Relaxed structures: P3221 SiO2(10-10) on I-42d CuInSe2(101)

3 cells of SiO2(10-10) on 2 of CuInSe2(101), with [1-213] along [11-1]; the film is strained by −1.8% and −2.9% in the plane and +1.2% along its normal. The learned potential PET-MAD placed the film on the substrate, for up to three pairs of terminations. DFT then relaxed up to 6 Å on each side of the interface, with the rest of the substrate held and the rest of the film rigid, and the same atoms of each slab alone.

The interface (20 Cu, 20 In, 90 O, 40 Se and 45 Si atoms), relaxed in r2SCAN+rVV10:
215
Lattice="-2.893 6.4874 0 -8.6791 -6.4874 0 0 0 61.44" pbc="T T F"
Se -7.071 -4.429 6.977
Se -4.178 2.059 6.977
Cu -8.678 -5.808 7.751
Cu -5.785 0.68 7.751
Cu -8.384 -3.112 8.346
Cu -5.491 3.376 8.346
Se -7.375 -0.758 8.525
Se -1.589 -0.758 8.525
In -8.797 1.386 9.169
In -3.01 1.387 9.169
Se -10.034 -3.203 9.984
Se -7.141 3.284 9.984
In -5.808 -1.179 10.573
In -2.915 5.309 10.573
Se -10.117 0.802 11.375
Se -4.331 0.802 11.375
Cu -8.679 -3.834 11.867
Cu -5.786 2.654 11.867
Se -7.407 -1.889 12.514
Se -4.514 4.598 12.514
Cu -8.679 0.055 13.162
Cu -2.893 0.055 13.162
Se -7.233 1.921 13.653
Se -1.446 1.921 13.653
In -5.786 -2.544 14.457
In -2.893 3.944 14.457
Se -9.951 -0.599 15.104
Se -4.165 -0.599 15.104
In -8.679 -5.142 15.751
In -5.786 1.345 15.751
Se -7.233 -3.12 16.555
Se -4.34 3.367 16.555
Cu -8.679 -1.253 17.046
Cu -2.893 -1.253 17.046
Se -7.407 0.691 17.693
Se -1.621 0.691 17.693
Cu -5.786 -3.852 18.341
Cu -2.893 2.635 18.341
Se -10.126 -1.986 18.832
Se -4.34 -1.986 18.832
In -8.679 -6.451 19.635
In -5.786 0.037 19.635
Se -7.058 -4.506 20.283
Se -4.165 1.981 20.283
In -8.679 -2.562 20.93
In -5.786 3.925 20.93
Se -7.233 -0.54 21.734
Se -1.446 -0.54 21.734
Cu -8.679 1.327 22.225
Cu -2.893 1.327 22.225
Se -4.514 -3.216 22.872
Se -1.621 3.271 22.872
Cu -5.786 -1.272 23.52
Cu -2.893 5.216 23.52
Se -10.126 0.595 24.011
Se -4.34 0.595 24.011
In -8.679 -3.87 24.814
In -5.786 2.617 24.814
Se -7.058 -1.926 25.462
Se -4.165 4.561 25.462
In -8.679 0.018 26.109
In -2.893 0.018 26.109
Se -7.285 2.132 26.843
Se -1.471 2.03 26.915
Cu -3.08 3.727 27.441
Cu -5.757 -2.428 27.456
Se -10.305 -0.857 27.931
Cu -8.348 -5.233 28.173
Se -4.478 -0.528 28.181
Cu -5.478 1.641 28.385
Se -4.674 3.733 29.142
Se -7.127 -3.557 29.215
In -8.505 -1.473 29.717
Se -7.063 0.625 30.088
In -4.674 -0.231 31.033
In -3.333 3.558 31.245
In -8.959 1.907 31.435
Se -2.397 1.1 31.518
Se -10.174 -0.844 31.652
Se -4.165 -2.743 31.754
O -7.384 -4.502 32.949
O -5.36 0.093 32.937
O -3.61 3.838 33.209
O -9.375 -2.962 33.71
Si -9.229 -1.374 33.718
O -7.484 1.525 33.691
O -2.592 -0.858 33.81
Si -2.38 0.732 33.823
O -7.676 -0.972 33.875
Si -7.187 3.103 33.943
Si -6.535 0.204 33.975
Si -8.445 -4.243 34.087
O -0.866 1.056 34.277
Si -4.617 4.345 34.309
O -5.764 3.248 34.674
O -3.456 1.39 34.831
O -5.471 -2.792 34.859
O -10.145 -0.715 34.874
O -7.756 -3.959 35.529
O -5.88 0.347 35.464
O -3.852 4.759 35.663
Si -4.412 0.787 36.011
Si -6.306 -3.502 36.061
Si -2.36 5.175 36.098
O -10.314 -2.643 36.641
O -3.666 -0.514 36.622
O -8.422 1.686 36.624
O -6.426 -2.403 37.227
O -4.534 1.897 37.184
O -11.185 -0.202 37.256
O -8.286 -0.659 37.811
O -1.547 1.496 37.816
O -6.363 3.663 37.831
Si -3.346 -1.235 38.023
Si -8.16 0.931 38.025
Si -1.407 3.082 38.034
Si -7.495 -1.966 38.345
Si -0.745 0.196 38.345
Si -5.567 2.359 38.345
O -8.597 -3.114 38.561
O -1.846 -0.952 38.561
O -6.668 1.211 38.561
O -4.392 -0.718 39.137
O -9.214 1.444 39.137
O -2.463 3.607 39.137
O -8.687 -6.024 39.749
O -6.758 -1.699 39.749
O -4.829 2.626 39.749
Si -5.296 -1.327 40.322
Si -10.118 0.836 40.322
Si -3.367 2.998 40.322
O -4.596 -2.665 40.895
O -9.418 -0.502 40.895
O -2.667 1.66 40.895
O -7.375 -4.568 41.503
O -5.446 -0.243 41.503
O -3.518 4.082 41.503
O -9.243 -2.823 42.081
O -2.493 -0.661 42.081
O -7.315 1.502 42.081
Si -9.127 -1.236 42.297
Si -2.377 0.927 42.297
Si -7.199 3.089 42.297
Si -8.46 -4.128 42.616
Si -6.531 0.196 42.616
Si -4.602 4.521 42.616
O -7.632 -0.952 42.832
O -0.882 1.21 42.832
O -5.704 3.373 42.832
O -5.357 -2.881 43.408
O -10.178 -0.718 43.408
O -3.428 1.444 43.408
O -7.722 -3.862 44.02
O -5.794 0.463 44.02
O -3.865 4.788 44.02
Si -6.26 -3.489 44.593
Si -4.332 0.836 44.593
Si -2.403 5.16 44.593
O -10.382 -2.665 45.165
O -3.631 -0.502 45.165
O -8.453 1.66 45.165
O -6.411 -2.406 45.774
O -11.232 -0.243 45.774
O -4.482 1.919 45.774
O -8.279 -0.661 46.352
O -1.528 1.502 46.352
O -6.35 3.664 46.352
Si -3.341 -1.236 46.567
Si -8.163 0.927 46.567
Si -1.413 3.089 46.567
Si -7.495 -1.966 46.886
Si -0.745 0.196 46.886
Si -5.567 2.359 46.886
O -8.597 -3.114 47.103
O -1.846 -0.952 47.103
O -6.668 1.211 47.103
O -4.392 -0.718 47.678
O -9.214 1.444 47.678
O -2.463 3.607 47.678
O -8.693 -6.016 48.294
O -6.765 -1.691 48.294
O -4.836 2.634 48.294
Si -5.308 -1.3 48.863
Si -10.129 0.862 48.863
Si -3.379 3.024 48.863
O -4.614 -2.626 49.477
O -9.436 -0.463 49.477
O -2.686 1.699 49.477
O -7.397 -4.512 50.021
O -5.468 -0.187 50.021
O -3.54 4.138 50.021
O -9.297 -2.795 50.686
O -2.547 -0.633 50.686
O -7.369 1.53 50.686
Si -9.141 -1.202 50.871
Si -2.39 0.96 50.871
Si -7.212 3.122 50.871
Si -8.47 -4.103 51.152
Si -6.542 0.222 51.152
Si -4.613 4.547 51.152
O -7.632 -0.939 51.378
O -0.881 1.224 51.378
O -5.703 3.386 51.378
O -5.371 -2.854 51.998
O -10.193 -0.692 51.998
O -3.442 1.471 51.998
O -7.705 -3.849 52.55
O -5.776 0.476 52.55
O -3.847 4.801 52.55
Si -6.234 -3.606 53.144
Si -4.305 0.719 53.144
Si -2.376 5.044 53.144
O -5.725 -4.085 54.476
O -10.546 -1.923 54.476
O -3.796 0.24 54.476

The strained slab of P3221 SiO2(10-10) alone (90 O and 45 Si atoms), relaxed in r2SCAN+rVV10:
135
Lattice="-2.893 6.4874 0 -8.6791 -6.4874 0 0 0 34.56" pbc="T T F"
O -7.326 -5.063 6.637
O -4.302 0.717 6.597
O -3.826 3.473 6.642
O -2.055 -0.411 6.728
O -8.43 -2.462 6.768
O -6.617 2.175 6.827
O -1.337 2.018 6.964
O -7 -0.303 7.139
Si -2.653 1.053 7.137
Si -8.421 -4.137 7.22
Si -5.766 0.832 7.257
Si -4.308 4.728 7.4
Si -8.361 -1.071 7.473
Si -6.871 3.33 7.867
O -5.736 4.28 8.313
O -5.439 -2.946 8.393
O -3.317 5.305 8.574
O -9.359 -0.73 8.659
O -2.958 1.34 8.71
O -7.94 -3.824 8.87
O -5.587 0.927 8.873
Si -6.492 -3.576 9.519
Si -10.741 -1.161 9.538
Si -4.154 0.942 9.67
O -8.563 1.652 10.139
O -10.387 -2.606 10.166
O -3.818 -0.523 10.224
O -6.521 -2.433 10.675
O -11.15 -0.173 10.776
O -4.386 2.006 10.847
O -1.549 1.507 11.35
O -6.381 3.653 11.329
O -8.284 -0.646 11.353
Si -8.185 0.944 11.547
Si -1.425 3.104 11.543
Si -3.36 -1.247 11.569
Si -7.503 -1.961 11.872
Si -0.753 0.202 11.872
Si -5.574 2.364 11.872
O -8.604 -3.109 12.088
O -1.854 -0.947 12.088
O -6.676 1.216 12.088
O -4.4 -0.713 12.664
O -9.222 1.449 12.664
O -2.471 3.612 12.664
O -8.694 -6.019 13.276
O -6.766 -1.694 13.276
O -4.837 2.631 13.276
Si -5.304 -1.322 13.849
Si -10.125 0.841 13.849
Si -3.375 3.003 13.849
O -4.604 -2.66 14.422
O -9.425 -0.497 14.422
O -2.675 1.665 14.422
O -7.383 -4.563 15.03
O -5.454 -0.238 15.03
O -3.525 4.087 15.03
O -9.251 -2.818 15.608
O -2.501 -0.656 15.608
O -7.322 1.507 15.608
Si -9.135 -1.231 15.824
Si -2.385 0.932 15.824
Si -7.206 3.094 15.824
Si -8.467 -4.123 16.143
Si -6.539 0.202 16.143
Si -4.61 4.526 16.143
O -7.64 -0.947 16.359
O -0.89 1.216 16.359
O -5.712 3.378 16.359
O -5.364 -2.876 16.935
O -10.186 -0.713 16.935
O -3.436 1.449 16.935
O -7.73 -3.857 17.547
O -5.801 0.468 17.547
O -3.873 4.793 17.547
Si -6.268 -3.484 18.12
Si -4.339 0.841 18.12
Si -2.411 5.166 18.12
O -3.639 -0.497 18.692
O -8.461 1.665 18.692
O -1.711 3.828 18.692
O -6.418 -2.401 19.301
O -11.24 -0.238 19.301
O -4.49 1.924 19.301
O -8.287 -0.656 19.879
O -1.536 1.507 19.879
O -6.358 3.669 19.879
Si -3.349 -1.231 20.094
Si -8.171 0.932 20.094
Si -1.42 3.094 20.094
Si -7.503 -1.961 20.413
Si -0.753 0.202 20.413
Si -5.574 2.364 20.413
O -8.604 -3.109 20.63
O -1.854 -0.947 20.63
O -6.676 1.216 20.63
O -4.4 -0.713 21.205
O -9.222 1.449 21.205
O -2.471 3.612 21.205
O -8.701 -6.011 21.821
O -6.772 -1.686 21.821
O -4.844 2.639 21.821
Si -5.315 -1.295 22.39
Si -10.137 0.867 22.39
Si -3.387 3.03 22.39
O -4.622 -2.62 23.004
O -9.444 -0.458 23.004
O -2.693 1.704 23.004
O -7.405 -4.507 23.547
O -5.476 -0.182 23.547
O -3.547 4.143 23.547
O -9.305 -2.79 24.213
O -2.555 -0.628 24.213
O -7.376 1.535 24.213
Si -9.149 -1.197 24.398
Si -2.398 0.965 24.398
Si -7.22 3.128 24.398
Si -8.478 -4.098 24.679
Si -6.549 0.227 24.679
Si -4.621 4.552 24.679
O -7.639 -0.934 24.905
O -0.889 1.229 24.905
O -5.711 3.391 24.905
O -5.379 -2.849 25.525
O -10.201 -0.687 25.525
O -3.45 1.476 25.525
O -7.712 -3.844 26.078
O -5.784 0.481 26.078
O -3.855 4.806 26.078
Si -6.242 -3.601 26.671
Si -4.313 0.724 26.671
Si -2.384 5.049 26.671
O -5.732 -4.08 28.003
O -10.554 -1.918 28.003
O -3.804 0.245 28.003

The interface (20 Cu, 20 In, 90 O, 40 Se and 45 Si atoms), relaxed in r2SCAN+rVV10:
215
Lattice="-2.893 6.4874 0 -8.6791 -6.4874 0 0 0 60.48" pbc="T T F"
Se -7.071 -4.429 7.108
Se -4.178 2.059 7.108
Cu -8.678 -5.808 7.881
Cu -5.785 0.68 7.881
Cu -8.384 -3.112 8.476
Cu -5.491 3.376 8.476
Se -7.375 -0.758 8.655
Se -1.589 -0.758 8.655
In -8.797 1.386 9.299
In -3.01 1.387 9.299
Se -10.034 -3.203 10.114
Se -7.141 3.284 10.114
In -5.808 -1.179 10.703
In -2.915 5.309 10.703
Se -10.117 0.802 11.505
Se -4.331 0.802 11.505
Cu -8.679 -3.834 11.998
Cu -5.786 2.654 11.998
Se -7.407 -1.889 12.645
Se -4.514 4.598 12.645
Cu -8.679 0.055 13.292
Cu -2.893 0.055 13.292
Se -7.233 1.921 13.783
Se -1.446 1.921 13.783
In -5.786 -2.544 14.587
In -2.893 3.944 14.587
Se -9.951 -0.599 15.234
Se -4.165 -0.599 15.234
In -8.679 -5.142 15.882
In -5.786 1.345 15.882
Se -7.233 -3.12 16.685
Se -4.34 3.367 16.685
Cu -8.679 -1.253 17.176
Cu -2.893 -1.253 17.176
Se -7.407 0.691 17.824
Se -1.621 0.691 17.824
Cu -5.786 -3.852 18.471
Cu -2.893 2.635 18.471
Se -10.126 -1.986 18.962
Se -4.34 -1.986 18.962
In -8.679 -6.451 19.766
In -5.786 0.037 19.766
Se -7.058 -4.506 20.413
Se -4.165 1.981 20.413
In -8.679 -2.562 21.061
In -5.786 3.925 21.061
Se -7.233 -0.54 21.864
Se -1.446 -0.54 21.864
Cu -8.679 1.327 22.355
Cu -2.893 1.327 22.355
Se -4.514 -3.216 23.003
Se -1.621 3.271 23.003
Cu -5.786 -1.272 23.65
Cu -2.893 5.216 23.65
Se -10.126 0.595 24.141
Se -4.34 0.595 24.141
In -8.679 -3.87 24.945
In -5.786 2.617 24.945
Se -7.058 -1.926 25.592
Se -4.165 4.561 25.592
In -8.679 0.018 26.239
In -2.893 0.018 26.239
Se -1.411 2.031 27.026
Se -7.2 1.975 27.071
Cu -5.618 -2.541 27.404
Cu -2.816 3.927 27.488
Se -4.421 -0.656 28.219
Se -10.291 -0.616 28.266
Cu -8.723 -5.137 28.887
Cu -5.812 1.174 28.904
Se -7.125 -3.323 29.126
Se -4.399 3.098 29.118
In -8.728 -1.565 30.128
In -2.526 -1.228 30.08
Se -1.364 0.906 30.81
Se -7.153 0.584 30.981
In -5.618 -3.694 31.182
In -3.398 2.496 31.435
Se -4.31 -1.617 31.981
O -4.232 4.451 32.073
Se -10.042 -2.372 32.191
O -6.982 -3.399 32.635
O -4.755 1.554 32.721
Si -6.173 1.016 33.135
Si -2.32 -1.719 33.279
Si -8.342 -3.387 33.41
O -7.181 2.079 33.859
O -2.431 -0.242 33.956
O -6.255 -0.281 34.093
O -8.483 -4.77 34.287
O -8.45 -2.237 34.539
O -4.856 3.783 34.522
O -4.644 -2.119 35.043
O -2.774 2.15 34.975
O -9.46 0.044 35.062
Si -2.839 0.57 35.297
Si -7.616 2.778 35.264
Si -9.559 -1.512 35.442
Si -5.479 -0.796 35.417
O -2.457 4.623 35.366
Si -7.4 -5.126 35.457
Si -3.577 3.468 35.464
O -6.263 -3.996 35.637
O -4.354 0.295 35.81
O -1.841 0.194 36.511
O -6.63 2.369 36.484
O -6.472 -1.071 36.642
O -8.13 -5.295 36.884
O -9.038 -1.857 36.923
O -4.185 3.324 36.955
Si -7.713 -1.307 37.642
Si -0.856 0.855 37.605
Si -5.646 3.017 37.601
O -3.395 -2.105 38.2
O -8.118 0.14 38.214
O -1.484 2.212 38.211
O -7.349 -2.343 38.814
O -0.599 -0.18 38.814
O -5.421 1.982 38.814
O -5.481 -4.088 39.392
O -10.303 -1.925 39.392
O -3.553 0.237 39.392
Si -3.668 -1.35 39.608
Si -8.49 0.812 39.608
Si -1.74 2.975 39.608
Si -6.265 -2.783 39.927
Si -11.087 -0.62 39.927
Si -4.336 1.542 39.927
O -5.163 -1.634 40.143
O -9.985 0.528 40.143
O -3.235 2.691 40.143
O -9.368 -4.03 40.719
O -2.618 -1.868 40.719
O -7.439 0.294 40.719
O -7.002 -3.049 41.331
O -5.074 1.276 41.331
O -3.145 5.601 41.331
Si -8.464 -3.422 41.904
Si -1.714 -1.259 41.904
Si -6.536 0.903 41.904
O -9.164 -2.084 42.476
O -2.414 0.079 42.476
O -7.236 2.241 42.476
O -8.314 -4.505 43.085
O -6.385 -0.18 43.085
O -4.457 4.144 43.085
O -4.517 -1.925 43.663
O -9.339 0.237 43.663
O -2.588 2.399 43.663
Si -9.455 -1.35 43.878
Si -2.704 0.812 43.878
Si -7.526 2.975 43.878
Si -7.229 -4.945 44.197
Si -5.301 -0.62 44.197
Si -3.372 3.705 44.197
O -6.128 -3.797 44.414
O -4.199 0.528 44.414
O -2.271 4.853 44.414
O -8.404 -1.868 44.989
O -1.653 0.294 44.989
O -6.475 2.457 44.989
O -7.967 -5.212 45.601
O -6.038 -0.887 45.601
O -4.109 3.438 45.601
Si -7.5 -1.259 46.175
Si -0.75 0.903 46.175
Si -5.571 3.066 46.175
O -3.378 -2.084 46.747
O -8.2 0.079 46.747
O -1.45 2.241 46.747
O -7.349 -2.343 47.356
O -0.599 -0.18 47.356
O -5.421 1.982 47.356
O -5.481 -4.088 47.933
O -10.303 -1.925 47.933
O -3.553 0.237 47.933
Si -3.668 -1.35 48.149
Si -8.49 0.812 48.149
Si -1.74 2.975 48.149
Si -6.273 -2.771 48.47
Si -11.095 -0.609 48.47
Si -4.344 1.554 48.47
O -5.156 -1.636 48.703
O -9.977 0.527 48.703
O -3.227 2.689 48.703
O -9.345 -4.109 49.214
O -7.417 0.216 49.214
O -5.488 4.541 49.214
O -7.072 -2.944 49.857
O -5.144 1.381 49.857
O -3.215 5.705 49.857
Si -8.46 -3.528 50.434
Si -6.532 0.797 50.434
Si -4.603 5.122 50.434
O -9.447 -2.518 51.204
O -2.697 -0.355 51.204
O -7.519 1.807 51.204
O -7.999 -4.675 51.492
O -6.071 -0.351 51.492
O -4.142 3.974 51.492
O -4.806 -2.444 52.336
O -9.627 -0.282 52.336
O -2.877 1.88 52.336
Si -4.984 -0.916 52.468
Si -9.806 1.246 52.468
Si -3.055 3.408 52.468
Si -9.228 -1.831 52.728
Si -2.478 0.331 52.728
Si -7.3 2.494 52.728
O -7.873 -2.11 53.384
O -3.969 -0.145 53.386
O -1.123 0.053 53.384
O -8.791 2.017 53.386
O -5.944 2.215 53.384
O -2.041 4.18 53.386

The strained slab of P3221 SiO2(10-10) alone (90 O and 45 Si atoms), relaxed in r2SCAN+rVV10:
135
Lattice="-2.893 6.4874 0 -8.6791 -6.4874 0 0 0 34.56" pbc="T T F"
O -3.851 5.088 6.622
O -7.652 -3.535 6.655
O -5.392 0.934 6.84
Si -8.373 -3.401 7.967
Si -6.319 0.983 8.024
Si -4.536 5.231 7.951
O -9.143 -2.115 8.549
O -2.379 0.042 8.549
O -7.204 2.218 8.546
O -8.381 -4.514 9.152
O -6.449 -0.179 9.157
O -4.525 4.132 9.152
O -4.526 -1.939 9.726
O -9.349 0.222 9.729
O -2.593 2.385 9.723
Si -9.475 -1.368 9.937
Si -2.72 0.794 9.929
Si -7.547 2.959 9.935
Si -7.265 -4.966 10.234
Si -5.332 -0.641 10.238
Si -3.407 3.681 10.231
O -6.179 -3.787 10.4
O -4.246 0.537 10.404
O -2.321 4.86 10.406
O -8.46 -1.885 11.085
O -1.713 0.28 11.086
O -6.535 2.441 11.086
O -7.989 -5.236 11.646
O -6.057 -0.917 11.649
O -4.129 3.406 11.644
Si -7.518 -1.273 12.241
Si -0.768 0.89 12.241
Si -5.588 3.052 12.241
O -3.373 -2.088 12.817
O -8.195 0.075 12.817
O -1.446 2.237 12.818
O -7.342 -2.348 13.427
O -0.591 -0.186 13.427
O -5.413 1.977 13.427
O -10.295 -1.931 14.005
O -3.545 0.232 14.005
O -8.367 2.394 14.005
Si -3.661 -1.355 14.22
Si -8.482 0.807 14.22
Si -1.732 2.969 14.22
Si -6.257 -2.788 14.539
Si -11.079 -0.625 14.539
Si -4.328 1.537 14.539
O -5.156 -1.639 14.756
O -9.977 0.523 14.756
O -3.227 2.685 14.756
O -9.36 -4.036 15.331
O -2.61 -1.873 15.331
O -7.431 0.289 15.331
O -6.994 -3.054 15.944
O -5.066 1.271 15.944
O -3.137 5.595 15.944
Si -8.456 -3.427 16.517
Si -1.706 -1.264 16.517
Si -6.528 0.898 16.517
O -9.156 -2.089 17.089
O -2.406 0.073 17.089
O -7.228 2.236 17.089
O -8.306 -4.511 17.698
O -6.377 -0.186 17.698
O -4.449 4.139 17.698
O -4.509 -1.931 18.275
O -9.331 0.232 18.275
O -2.58 2.394 18.275
Si -9.447 -1.355 18.491
Si -2.696 0.807 18.491
Si -7.518 2.969 18.491
Si -7.221 -4.95 18.81
Si -5.293 -0.625 18.81
Si -3.364 3.7 18.81
O -6.12 -3.802 19.026
O -4.191 0.523 19.026
O -2.263 4.848 19.026
O -8.396 -1.873 19.602
O -1.645 0.289 19.602
O -6.467 2.452 19.602
O -7.959 -5.217 20.214
O -6.03 -0.892 20.214
O -4.101 3.433 20.214
Si -7.492 -1.265 20.787
Si -0.742 0.898 20.787
Si -5.563 3.061 20.787
O -3.37 -2.089 21.36
O -8.192 0.073 21.36
O -1.442 2.236 21.36
O -7.342 -2.348 21.968
O -0.591 -0.186 21.968
O -5.413 1.977 21.968
O -10.295 -1.931 22.546
O -3.545 0.232 22.546
O -8.367 2.394 22.546
Si -3.661 -1.355 22.762
Si -8.482 0.807 22.762
Si -1.732 2.969 22.762
Si -6.265 -2.776 23.083
Si -11.087 -0.614 23.083
Si -4.337 1.549 23.083
O -5.148 -1.641 23.316
O -9.969 0.521 23.316
O -3.219 2.684 23.316
O -9.338 -4.114 23.826
O -7.409 0.211 23.826
O -5.48 4.536 23.826
O -7.065 -2.949 24.47
O -5.136 1.375 24.47
O -3.207 5.7 24.47
Si -8.452 -3.533 25.047
Si -6.524 0.792 25.047
Si -4.595 5.117 25.047
O -9.439 -2.523 25.817
O -2.689 -0.361 25.817
O -7.511 1.802 25.817
O -7.992 -4.681 26.104
O -6.063 -0.356 26.104
O -4.134 3.969 26.104
O -4.798 -2.45 26.949
O -9.619 -0.287 26.949
O -2.869 1.875 26.949
Si -4.976 -0.922 27.081
Si -9.798 1.241 27.081
Si -3.047 3.403 27.081
Si -9.22 -1.837 27.34
Si -2.47 0.326 27.34
Si -7.292 2.488 27.34
O -7.865 -2.115 27.997
O -3.962 -0.15 27.998
O -1.115 0.047 27.997
O -8.783 2.012 27.998
O -5.936 2.21 27.997
O -2.033 4.175 27.998

The interface (20 Cu, 20 In, 90 O, 40 Se and 45 Si atoms), relaxed in r2SCAN+rVV10:
215
Lattice="-2.893 6.4874 0 -8.6791 -6.4874 0 0 0 60.48" pbc="T T F"
Se -7.294 -0.687 6.521
Se -1.508 -0.687 6.521
Se -9.864 -3.128 7.689
Se -6.971 3.359 7.689
In -8.242 1.174 7.897
In -2.456 1.174 7.897
In -5.763 -1.331 8.463
In -2.87 5.156 8.463
Se -10.252 0.78 9.424
Se -4.465 0.78 9.424
Cu -8.823 -3.772 9.746
Cu -5.93 2.715 9.746
Se -7.387 -1.92 10.458
Se -4.494 4.567 10.458
Cu -8.661 0.029 11.087
Cu -2.875 0.029 11.087
Se -7.245 1.921 11.615
Se -1.458 1.921 11.615
In -5.786 -2.544 12.41
In -2.893 3.944 12.41
Se -9.951 -0.599 13.057
Se -4.165 -0.599 13.057
In -8.679 -5.142 13.704
In -5.786 1.345 13.704
Se -7.233 -3.12 14.508
Se -4.34 3.367 14.508
Cu -8.679 -1.253 14.999
Cu -2.893 -1.253 14.999
Se -7.407 0.691 15.646
Se -1.621 0.691 15.646
Cu -5.786 -3.852 16.294
Cu -2.893 2.635 16.294
Se -10.126 -1.986 16.785
Se -4.34 -1.986 16.785
In -8.679 -6.451 17.588
In -5.786 0.037 17.588
Se -7.058 -4.506 18.236
Se -4.165 1.981 18.236
In -8.679 -2.562 18.883
In -5.786 3.925 18.883
Se -7.233 -0.54 19.687
Se -1.446 -0.54 19.687
Cu -8.679 1.327 20.178
Cu -2.893 1.327 20.178
Se -4.514 -3.216 20.825
Se -1.621 3.271 20.825
Cu -5.786 -1.272 21.473
Cu -2.893 5.216 21.473
Se -10.126 0.595 21.963
Se -4.34 0.595 21.963
In -8.679 -3.87 22.767
In -5.786 2.617 22.767
Se -7.058 -1.926 23.415
Se -4.165 4.561 23.415
In -8.679 0.018 24.062
In -2.893 0.018 24.062
Se -7.233 2.041 24.866
Se -1.446 2.041 24.866
Cu -5.786 -2.58 25.357
Cu -2.893 3.907 25.357
Se -10.3 -0.636 26.004
Se -4.514 -0.636 26.004
Cu -8.642 -5.159 26.626
Cu -5.816 1.29 26.665
Se -7.203 -3.314 27.088
Se -4.364 3.174 27.139
In -8.485 -1.158 27.824
In -3.027 -1.376 28.025
Se -1.286 0.482 28.532
Se -7.095 0.905 28.67
In -2.619 2.651 29.009
In -6.093 -3.808 29.432
Se -9.757 -2.001 29.879
Se -4.705 -1.537 30.088
Cu -5.597 0.704 30.617
Cu -1.113 0.014 30.794
Cu -8.207 -3.363 30.972
Se -7.553 -5.538 31.149
Se -4.261 2.826 31.059
Cu -6.705 3.067 31.067
O -6.777 1.413 32.197
O -1.809 -0.683 32.364
O -8.292 -2.636 32.718
O -5.665 -3.461 33.234
Si -3.529 2.453 33.213
O -10.536 -1.224 33.289
Si -10.244 0.353 33.347
O -3.801 0.869 33.335
Si -2.766 -0.364 33.548
Si -7.618 1.659 33.507
O -1.975 2.753 33.522
Si -9.57 -2.502 33.607
Si -5.367 -2.029 33.773
O -3.879 -1.591 33.809
O -8.728 0.556 33.901
O -4.472 3.154 34.345
O -8.39 -5.469 34.396
O -6.511 -1.207 34.462
O -6.822 2.046 34.868
O -2.067 -0.128 34.994
O -9.001 -2.281 35.151
Si -0.63 0.34 35.547
Si -5.406 2.504 35.505
Si -7.524 -1.869 35.608
O -6.681 -3.154 36.131
O -4.727 1.185 36.138
O -2.799 5.516 36.148
O -0.809 1.433 36.727
O -5.664 3.585 36.683
O -7.545 -0.74 36.75
O -4.607 -1.161 37.32
O -9.423 1 37.32
O -2.688 3.162 37.334
Si -6.407 -3.904 37.537
Si -4.475 0.432 37.532
Si -2.548 4.753 37.53
Si -3.812 -2.467 37.851
Si -8.633 -0.304 37.851
Si -1.883 1.858 37.851
O -4.913 -3.615 38.067
O -9.735 -1.453 38.067
O -2.984 0.71 38.067
O -7.459 -3.381 38.643
O -5.53 0.944 38.643
O -3.602 5.268 38.643
O -3.074 -2.2 39.255
O -7.896 -0.038 39.255
O -1.145 2.125 39.255
Si -8.363 -3.99 39.828
Si -6.434 0.335 39.828
Si -4.505 4.66 39.828
O -7.662 -5.328 40.401
O -5.734 -1.003 40.401
O -3.805 3.322 40.401
O -8.513 -2.906 41.009
O -1.762 -0.744 41.009
O -6.584 1.418 41.009
O -5.559 -3.324 41.587
O -10.381 -1.161 41.587
O -3.631 1.001 41.587
Si -5.444 -1.737 41.803
Si -10.265 0.426 41.803
Si -3.515 2.588 41.803
Si -9.598 -2.467 42.122
Si -2.847 -0.304 42.122
Si -7.669 1.858 42.122
O -3.949 -1.453 42.338
O -8.77 0.71 42.338
O -2.02 2.872 42.338
O -8.423 -5.544 42.914
O -6.495 -1.219 42.914
O -4.566 3.106 42.914
O -8.86 -2.2 43.526
O -2.11 -0.038 43.526
O -6.931 2.125 43.526
Si -7.398 -1.828 44.099
Si -0.648 0.335 44.099
Si -5.469 2.497 44.099
O -6.698 -3.166 44.671
O -4.769 1.159 44.671
O -2.841 5.484 44.671
O -7.549 -0.744 45.28
O -0.798 1.418 45.28
O -5.62 3.581 45.28
O -4.595 -1.162 45.858
O -9.417 1.001 45.858
O -2.666 3.163 45.858
Si -6.408 -3.899 46.073
Si -4.479 0.426 46.073
Si -2.55 4.751 46.073
Si -3.812 -2.467 46.392
Si -8.633 -0.304 46.392
Si -1.883 1.858 46.392
O -4.913 -3.615 46.609
O -9.735 -1.453 46.609
O -2.984 0.71 46.609
O -7.459 -3.381 47.184
O -5.53 0.944 47.184
O -3.602 5.268 47.184
O -3.081 -2.192 47.8
O -7.903 -0.029 47.8
O -1.152 2.133 47.8
Si -8.374 -3.964 48.37
Si -6.445 0.361 48.37
Si -4.517 4.686 48.37
O -7.681 -5.289 48.983
O -5.752 -0.964 48.983
O -3.824 3.361 48.983
O -8.535 -2.85 49.527
O -1.784 -0.688 49.527
O -6.606 1.475 49.527
O -5.614 -3.296 50.192
O -10.435 -1.133 50.192
O -3.685 1.029 50.192
Si -5.457 -1.703 50.377
Si -10.279 0.459 50.377
Si -3.528 2.622 50.377
Si -9.608 -2.441 50.658
Si -2.858 -0.279 50.658
Si -7.679 1.884 50.658
O -3.948 -1.44 50.884
O -8.77 0.723 50.884
O -2.019 2.885 50.884
O -8.438 -5.517 51.504
O -6.509 -1.192 51.504
O -4.58 3.132 51.504
O -8.842 -2.187 52.057
O -2.092 -0.025 52.057
O -6.914 2.138 52.057
Si -7.372 -1.944 52.65
Si -0.621 0.218 52.65
Si -5.443 2.381 52.65
O -6.862 -2.424 53.982
O -4.934 1.901 53.982
O -3.005 6.226 53.982
